Relaxed structures: Ag3Sn with Fe on 4 of 18 Ag sites

The cell and atoms relaxed within their starting symmetry. The learned potential PET-MAD chose the sites of any additives.

The crystal (Ag14Fe4Sn6), relaxed in r2SCAN:
24
Lattice="6.8907 -0.0016 0.009 3.1649 6.8975 -0.0455 0.5691 1.5052 9.0738" pbc="T T T"
Ag 4.405 5.027 0.267
Ag 2.22 3.126 0.501
Sn 6.247 2.871 0.964
Ag 4.044 0.979 1.243
Ag 1.27 0.67 1.773
Sn 9.126 5.715 2.146
Ag 6.235 5.448 2.582
Ag 4.061 3.571 2.776
Ag 8.173 3.243 3.333
Ag 5.919 1.428 3.469
Sn 3.021 0.999 4.17
Fe 3.835 6.33 4.408
Fe 8.273 5.962 4.81
Sn 6.004 3.886 5.062
Ag 3.113 3.663 5.467
Fe 0.707 1.584 5.687
Fe 5.143 1.246 6.116
Ag 6.01 6.377 6.549
Sn 3.106 6.156 7.002
Ag 7.824 4.219 7.245
Ag 4.981 3.881 7.776
Sn 2.819 2.021 7.916
Ag 6.826 1.786 8.476
Ag 7.805 6.831 8.801
